Relaxed structures: Ti4GeN3

The amount of In in Ti4GeN3 was varied, by putting it in place of one Ge atom in cells of 48 and 32 atoms. In each cell the atoms and the lattice relaxed.

In substituting for Ge in Ti4GeN3 (P63/mmc), 16.7% In, relaxed in r2SCAN:
{"group": "P-62m", "cell": {"a": 5.211, "c": 22.909}, "sites": [["Ge", "2d", "1/3", "2/3", 0.5], ["Ge", "3f", 0, 0.3332, 0], ["In", "1b", 0, 0, 0.5], ["N", "2e", 0, 0, 0.1409], ["N", "4h", "1/3", "2/3", 0.1409], ["N", "6i", 0, 0.3312, 0.3543], ["N", "6i", 0, 0.6666, 0.2476], ["Ti", "2e", 0, 0, 0.3023], ["Ti", "4h", "1/3", "2/3", 0.3017], ["Ti", "6i", 0, 0.333, 0.193], ["Ti", "6i", 0, 0.6607, 0.4038], ["Ti", "6i", 0, 0.6666, 0.0912]]}

In substituting for Ge in Ti4GeN3 (P63/mmc), 16.7% In, relaxed in PBEsol:
{"group": "P-62m", "cell": {"a": 5.171, "c": 22.806}, "sites": [["Ge", "2d", "1/3", "2/3", 0.5], ["Ge", "3f", 0, 0.3333, 0], ["In", "1b", 0, 0, 0.5], ["N", "2e", 0, 0, 0.141], ["N", "4h", "1/3", "2/3", 0.141], ["N", "6i", 0, 0.3312, 0.3545], ["N", "6i", 0, 0.6666, 0.2477], ["Ti", "2e", 0, 0, 0.3022], ["Ti", "4h", "1/3", "2/3", 0.3018], ["Ti", "6i", 0, 0.3331, 0.1933], ["Ti", "6i", 0, 0.6612, 0.4036], ["Ti", "6i", 0, 0.6666, 0.0917]]}

In substituting for Ge in Ti4GeN3 (P63/mmc), 16.7% In, relaxed in HSE06:
{"group": "P-62m", "cell": {"a": 5.177, "c": 22.834}, "sites": [["Ge", "2d", "1/3", "2/3", 0.5], ["Ge", "3f", 0, 0.3331, 0], ["In", "1b", 0, 0, 0.5], ["N", "2e", 0, 0, 0.1413], ["N", "4h", "1/3", "2/3", 0.1414], ["N", "6i", 0, 0.3313, 0.3539], ["N", "6i", 0, 0.6667, 0.2476], ["Ti", "2e", 0, 0, 0.3024], ["Ti", "4h", "1/3", "2/3", 0.3018], ["Ti", "6i", 0, 0.3328, 0.1929], ["Ti", "6i", 0, 0.6608, 0.4034], ["Ti", "6i", 0, 0.6667, 0.0917]]}

In substituting for Ge in Ti4GeN3 (P63/mmc), 25% In, relaxed in r2SCAN:
{"group": "P-6m2", "cell": {"a": 3.011, "c": 45.953}, "sites": [["Ge", "1b", 0, 0, 0.5], ["Ge", "2h", "1/3", "2/3", 0.2536], ["In", "1a", 0, 0, 0], ["N", "2g", 0, 0, 0.1833], ["N", "2g", 0, 0, 0.3236], ["N", "2h", "1/3", "2/3", 0.0767], ["N", "2h", "1/3", "2/3", 0.4299], ["N", "2i", "2/3", "1/3", 0.1303], ["N", "2i", "2/3", "1/3", 0.3768], ["Ti", "2g", 0, 0, 0.1031], ["Ti", "2g", 0, 0, 0.4038], ["Ti", "2h", "1/3", "2/3", 0.1574], ["Ti", "2h", "1/3", "2/3", 0.3497], ["Ti", "2i", "2/3", "1/3", 0.0525], ["Ti", "2i", "2/3", "1/3", 0.2082], ["Ti", "2i", "2/3", "1/3", 0.2989], ["Ti", "2i", "2/3", "1/3", 0.4547]]}

In substituting for Ge in Ti4GeN3 (P63/mmc), 25% In, relaxed in PBEsol:
{"group": "P-6m2", "cell": {"a": 2.989, "c": 45.713}, "sites": [["Ge", "1b", 0, 0, 0.5], ["Ge", "2h", "1/3", "2/3", 0.2535], ["In", "1a", 0, 0, 0], ["N", "2g", 0, 0, 0.1831], ["N", "2g", 0, 0, 0.3235], ["N", "2h", "1/3", "2/3", 0.0765], ["N", "2h", "1/3", "2/3", 0.4299], ["N", "2i", "2/3", "1/3", 0.13], ["N", "2i", "2/3", "1/3", 0.3767], ["Ti", "2g", 0, 0, 0.1029], ["Ti", "2g", 0, 0, 0.4037], ["Ti", "2h", "1/3", "2/3", 0.1571], ["Ti", "2h", "1/3", "2/3", 0.3497], ["Ti", "2i", "2/3", "1/3", 0.0525], ["Ti", "2i", "2/3", "1/3", 0.2078], ["Ti", "2i", "2/3", "1/3", 0.299], ["Ti", "2i", "2/3", "1/3", 0.4544]]}

In substituting for Ge in Ti4GeN3 (P63/mmc), 25% In, relaxed in HSE06:
{"group": "P-6m2", "cell": {"a": 2.992, "c": 45.809}, "sites": [["Ge", "1b", 0, 0, 0.5], ["Ge", "2h", "1/3", "2/3", 0.2536], ["In", "1a", 0, 0, 0], ["N", "2g", 0, 0, 0.183], ["N", "2g", 0, 0, 0.3239], ["N", "2h", "1/3", "2/3", 0.0768], ["N", "2h", "1/3", "2/3", 0.4296], ["N", "2i", "2/3", "1/3", 0.1302], ["N", "2i", "2/3", "1/3", 0.3768], ["Ti", "2g", 0, 0, 0.103], ["Ti", "2g", 0, 0, 0.404], ["Ti", "2h", "1/3", "2/3", 0.1574], ["Ti", "2h", "1/3", "2/3", 0.3496], ["Ti", "2i", "2/3", "1/3", 0.0526], ["Ti", "2i", "2/3", "1/3", 0.2079], ["Ti", "2i", "2/3", "1/3", 0.2991], ["Ti", "2i", "2/3", "1/3", 0.4544]]}
